Relaxed structures: Pm-3m TaIr3(100) on P-3m1 NiTe2(0001)

5 cells of TaIr3(100) on 6 of NiTe2(0001), with [010] along [11-20]; the film is strained by +2.9% and −0.9% in the plane and −0.5% along its normal. The learned potential PET-MAD placed the film on the substrate, for up to three pairs of terminations. DFT then relaxed up to 6 Å on each side of the interface, with the rest of the substrate held and the rest of the film rigid, and the same atoms of each slab alone.

The interface (45 Ir, 18 Ni, 15 Ta and 36 Te atoms), relaxed in r2SCAN+rVV10:
114
Lattice="3.849 0 0 0 20.0002 0 0 0 38.4" pbc="T T F"
Te 1.924 1.106 6.567
Te 0 4.439 6.567
Te 1.924 7.772 6.567
Te 0 11.106 6.567
Te 1.924 14.439 6.567
Te 0 17.773 6.567
Ni 1.925 3.326 7.894
Ni 0.001 6.659 7.894
Ni 1.925 9.993 7.894
Ni 0.001 13.326 7.894
Ni 1.925 16.66 7.894
Ni 0.001 19.993 7.894
Te 3.848 2.217 9.172
Te 1.923 5.55 9.172
Te 3.848 8.884 9.172
Te 1.923 12.217 9.172
Te 3.848 15.55 9.172
Te 1.923 18.884 9.172
Te 1.925 1.111 11.906
Te 0 4.444 11.906
Te 1.925 7.778 11.906
Te 0 11.111 11.906
Te 1.925 14.445 11.906
Te 0 17.778 11.906
Ni 0 0 13.209
Ni 1.925 3.333 13.209
Ni 0 6.667 13.209
Ni 1.925 10 13.209
Ni 0 13.333 13.209
Ni 1.925 16.667 13.209
Te 0 2.222 14.511
Te 1.925 5.556 14.511
Te 0 8.889 14.511
Te 1.925 12.222 14.511
Te 0 15.556 14.511
Te 1.925 18.889 14.511
Te 1.92 14.444 16.91
Te 3.846 4.39 17.109
Te 3.841 11.162 17.11
Te 3.843 17.864 17.107
Te 1.916 1.077 17.462
Te 1.916 7.861 17.453
Ni 1.922 3.399 18.323
Ni 3.844 13.43 18.258
Ni 1.918 16.634 18.287
Ni 1.916 10.172 18.461
Ni 3.841 6.597 18.559
Ni 3.84 19.855 18.786
Te 3.843 15.548 19.538
Te 1.916 5.505 19.815
Te 1.92 12.541 19.862
Te 1.915 18.553 19.962
Te 3.833 1.9 20.35
Te 3.837 9.459 20.326
Ir 1.91 1.647 22.283
Ir 1.911 9.571 22.305
Ta 3.835 11.639 22.33
Ir 1.911 13.622 22.27
Ta 3.835 15.627 22.316
Ir 1.91 17.608 22.34
Ta 3.835 19.593 22.289
Ta 3.835 3.725 22.438
Ir 1.91 5.625 22.352
Ta 3.835 7.53 22.365
Ir 1.911 11.608 24.143
Ir 3.835 1.604 24.158
Ir 1.91 3.612 24.204
Ir 1.91 7.627 24.207
Ir 3.835 9.608 24.167
Ir 3.835 13.612 24.171
Ir 1.91 15.611 24.176
Ir 3.835 17.648 24.182
Ir 1.91 19.64 24.158
Ir 3.835 5.625 24.26
Ir 1.91 1.614 26.137
Ir 1.911 9.633 26.138
Ir 1.911 13.617 26.137
Ir 1.91 17.621 26.141
Ta 3.835 3.614 26.215
Ir 1.911 5.626 26.172
Ta 3.835 7.635 26.212
Ta 3.835 11.625 26.188
Ta 3.835 15.619 26.185
Ta 3.835 19.62 26.189
Ir 3.835 1.621 28.067
Ir 1.91 3.622 28.058
Ir 3.835 5.621 28.067
Ir 1.91 7.622 28.058
Ir 3.835 9.621 28.067
Ir 1.91 11.622 28.058
Ir 3.835 13.621 28.067
Ir 1.91 15.622 28.058
Ir 3.835 17.621 28.067
Ir 1.91 19.622 28.058
Ir 1.91 1.62 30.025
Ir 1.91 5.62 30.025
Ir 1.91 9.62 30.025
Ir 1.91 13.62 30.025
Ir 1.91 17.62 30.025
Ta 3.836 3.623 30.073
Ta 3.836 7.623 30.073
Ta 3.836 11.623 30.073
Ta 3.836 15.623 30.073
Ta 3.836 19.623 30.073
Ir 3.837 1.622 31.845
Ir 1.913 3.619 31.828
Ir 3.837 5.622 31.845
Ir 1.913 7.619 31.828
Ir 3.837 9.622 31.845
Ir 1.913 11.619 31.828
Ir 3.837 13.622 31.845
Ir 1.913 15.619 31.828
Ir 3.837 17.622 31.845
Ir 1.913 19.619 31.828

The strained slab of Pm-3m TaIr3(100) alone (45 Ir and 15 Ta atoms), relaxed in r2SCAN+rVV10:
60
Lattice="3.849 0 0 0 20.0002 0 0 0 23.04" pbc="T T F"
Ir 1.906 1.63 6.787
Ta 3.83 3.631 6.799
Ir 1.906 5.63 6.787
Ta 3.83 7.631 6.799
Ir 1.906 9.63 6.787
Ta 3.83 11.631 6.799
Ir 1.906 13.63 6.787
Ta 3.83 15.631 6.799
Ir 1.906 17.63 6.787
Ta 3.83 19.631 6.799
Ir 3.83 1.63 8.636
Ir 1.906 3.63 8.645
Ir 3.83 5.63 8.636
Ir 1.906 7.63 8.645
Ir 3.83 9.63 8.636
Ir 1.906 11.63 8.645
Ir 3.83 13.63 8.636
Ir 1.906 15.63 8.645
Ir 3.83 17.63 8.636
Ir 1.906 19.63 8.645
Ir 1.906 1.63 10.592
Ta 3.83 3.63 10.629
Ir 1.906 5.63 10.592
Ta 3.83 7.63 10.629
Ir 1.906 9.63 10.592
Ta 3.83 11.63 10.629
Ir 1.906 13.63 10.592
Ta 3.83 15.63 10.629
Ir 1.906 17.631 10.592
Ta 3.83 19.63 10.629
Ir 3.83 1.629 12.508
Ir 1.905 3.631 12.498
Ir 3.83 5.629 12.508
Ir 1.905 7.631 12.498
Ir 3.83 9.629 12.508
Ir 1.905 11.631 12.498
Ir 3.83 13.63 12.508
Ir 1.905 15.631 12.498
Ir 3.83 17.63 12.508
Ir 1.905 19.631 12.498
Ir 1.906 1.629 14.466
Ta 3.831 3.632 14.514
Ir 1.906 5.629 14.466
Ta 3.831 7.631 14.514
Ir 1.906 9.629 14.466
Ta 3.831 11.632 14.514
Ir 1.906 13.629 14.466
Ta 3.831 15.632 14.514
Ir 1.906 17.629 14.466
Ta 3.831 19.632 14.514
Ir 3.832 1.631 16.286
Ir 1.909 3.628 16.268
Ir 3.832 5.631 16.286
Ir 1.909 7.628 16.268
Ir 3.832 9.631 16.286
Ir 1.909 11.628 16.268
Ir 3.832 13.631 16.286
Ir 1.909 15.628 16.268
Ir 3.832 17.631 16.286
Ir 1.909 19.628 16.268

The interface (45 Ir, 18 Ni, 15 Ta and 36 Te atoms), relaxed in r2SCAN+rVV10:
114
Lattice="3.849 0 0 0 20.0002 0 0 0 38.4" pbc="T T F"
Te 1.924 1.106 6.63
Te 0 4.439 6.63
Te 1.924 7.772 6.63
Te 0 11.106 6.63
Te 1.924 14.439 6.63
Te 0 17.773 6.63
Ni 1.925 3.326 7.956
Ni 0.001 6.659 7.956
Ni 1.925 9.993 7.956
Ni 0.001 13.326 7.956
Ni 1.925 16.66 7.956
Ni 0.001 19.993 7.956
Te 3.848 2.217 9.235
Te 1.923 5.55 9.235
Te 3.848 8.884 9.235
Te 1.923 12.217 9.235
Te 3.848 15.55 9.235
Te 1.923 18.884 9.235
Te 1.925 1.111 11.969
Te 0 4.444 11.969
Te 1.925 7.778 11.969
Te 0 11.111 11.969
Te 1.925 14.445 11.969
Te 0 17.778 11.969
Ni 0 0 13.271
Ni 1.925 3.333 13.271
Ni 0 6.667 13.271
Ni 1.925 10 13.271
Ni 0 13.333 13.271
Ni 1.925 16.667 13.271
Te 0 2.222 14.573
Te 1.925 5.556 14.573
Te 0 8.889 14.573
Te 1.925 12.222 14.573
Te 0 15.556 14.573
Te 1.925 18.889 14.573
Te 1.966 1.117 17.16
Te 3.778 4.43 17.173
Te 1.867 7.721 17.215
Te 2.035 14.502 17.302
Te 0.062 17.799 17.255
Te 3.652 11.121 17.36
Ni 0.069 13.418 18.416
Ni 0.018 0.049 18.471
Ni 1.855 3.311 18.459
Ni 3.809 6.592 18.522
Ni 1.759 9.909 18.57
Ni 2.05 16.749 18.567
Te 3.837 2.249 19.836
Te 1.94 5.437 19.891
Te 3.663 8.771 19.881
Te 1.842 19.015 19.915
Te 0.264 15.609 20.004
Te 1.022 12.146 20.404
Ir 2.845 0.12 22.17
Ir 0.911 2.129 22.245
Ir 2.876 4.157 22.158
Ir 0.974 6.159 22.224
Ir 2.846 8.142 22.249
Ir 0.922 10.112 22.183
Ir 2.883 12.138 22.203
Ir 0.937 14.143 22.206
Ir 2.839 16.118 22.222
Ir 0.939 18.113 22.227
Ta 2.856 2.131 23.989
Ir 0.942 4.131 24.044
Ta 2.862 6.114 23.994
Ta 2.869 10.136 23.992
Ta 2.864 14.141 23.995
Ta 2.85 18.144 23.982
Ir 0.931 0.138 24.055
Ir 0.935 8.124 24.072
Ir 0.942 12.131 24.078
Ir 0.924 16.151 24.073
Ir 2.86 0.135 26.01
Ir 0.935 2.131 26.004
Ir 2.86 4.132 26.009
Ir 0.936 6.126 26.013
Ir 2.862 8.13 26.02
Ir 0.938 10.133 26.014
Ir 2.863 12.13 26.021
Ir 0.936 14.13 26.014
Ir 2.854 16.132 26.016
Ir 0.932 18.138 26.016
Ir 0.935 0.132 27.927
Ta 2.86 2.132 27.876
Ir 0.935 4.132 27.927
Ta 2.86 6.132 27.876
Ir 0.935 8.132 27.927
Ta 2.86 10.132 27.876
Ir 0.935 12.132 27.927
Ta 2.86 14.132 27.876
Ir 0.935 16.132 27.927
Ta 2.86 18.132 27.876
Ir 2.862 0.129 29.889
Ir 0.936 2.133 29.876
Ir 2.862 4.13 29.889
Ir 0.936 6.133 29.876
Ir 2.862 8.13 29.889
Ir 0.936 10.133 29.876
Ir 2.862 12.13 29.889
Ir 0.936 14.134 29.876
Ir 2.862 16.13 29.889
Ir 0.936 18.134 29.876
Ta 2.863 2.132 31.729
Ta 2.863 6.132 31.729
Ta 2.863 10.132 31.729
Ta 2.863 14.132 31.729
Ta 2.863 18.132 31.729
Ir 0.938 0.129 31.753
Ir 0.938 4.129 31.753
Ir 0.938 8.129 31.753
Ir 0.938 12.129 31.753
Ir 0.938 16.129 31.753

The strained slab of Pm-3m TaIr3(100) alone (45 Ir and 15 Ta atoms), relaxed in r2SCAN+rVV10:
60
Lattice="3.849 0 0 0 20.0002 0 0 0 23.04" pbc="T T F"
Ir 2.86 0.134 6.777
Ir 0.936 2.134 6.779
Ir 2.86 4.134 6.777
Ir 0.936 6.134 6.779
Ir 2.86 8.134 6.777
Ir 0.936 10.134 6.779
Ir 2.86 12.134 6.777
Ir 0.936 14.134 6.779
Ir 2.86 16.134 6.777
Ir 0.936 18.134 6.779
Ta 2.86 2.134 8.501
Ta 2.86 6.134 8.501
Ta 2.86 10.134 8.501
Ta 2.86 14.134 8.501
Ta 2.86 18.134 8.501
Ir 0.936 0.134 8.607
Ir 0.936 4.134 8.607
Ir 0.936 8.134 8.607
Ir 0.936 12.134 8.607
Ir 0.936 16.134 8.607
Ir 2.86 0.134 10.546
Ir 0.936 2.134 10.545
Ir 2.86 4.134 10.546
Ir 0.936 6.134 10.545
Ir 2.86 8.134 10.546
Ir 0.936 10.134 10.545
Ir 2.86 12.134 10.546
Ir 0.936 14.134 10.545
Ir 2.86 16.134 10.546
Ir 0.936 18.134 10.545
Ta 2.86 2.134 12.408
Ta 2.86 6.134 12.408
Ta 2.86 10.134 12.408
Ta 2.86 14.134 12.408
Ta 2.86 18.134 12.408
Ir 0.935 0.134 12.459
Ir 0.935 4.134 12.459
Ir 0.935 8.134 12.459
Ir 0.935 12.134 12.459
Ir 0.935 16.134 12.459
Ir 2.862 0.132 14.421
Ir 0.937 2.135 14.408
Ir 2.862 4.132 14.421
Ir 0.937 6.136 14.408
Ir 2.862 8.132 14.421
Ir 0.937 10.136 14.408
Ir 2.862 12.132 14.421
Ir 0.937 14.136 14.408
Ir 2.862 16.132 14.421
Ir 0.937 18.136 14.408
Ir 0.938 0.131 16.285
Ta 2.864 2.134 16.261
Ir 0.938 4.131 16.285
Ta 2.864 6.134 16.261
Ir 0.938 8.131 16.285
Ta 2.864 10.134 16.261
Ir 0.938 12.131 16.285
Ta 2.864 14.134 16.261
Ir 0.938 16.131 16.285
Ta 2.864 18.134 16.261
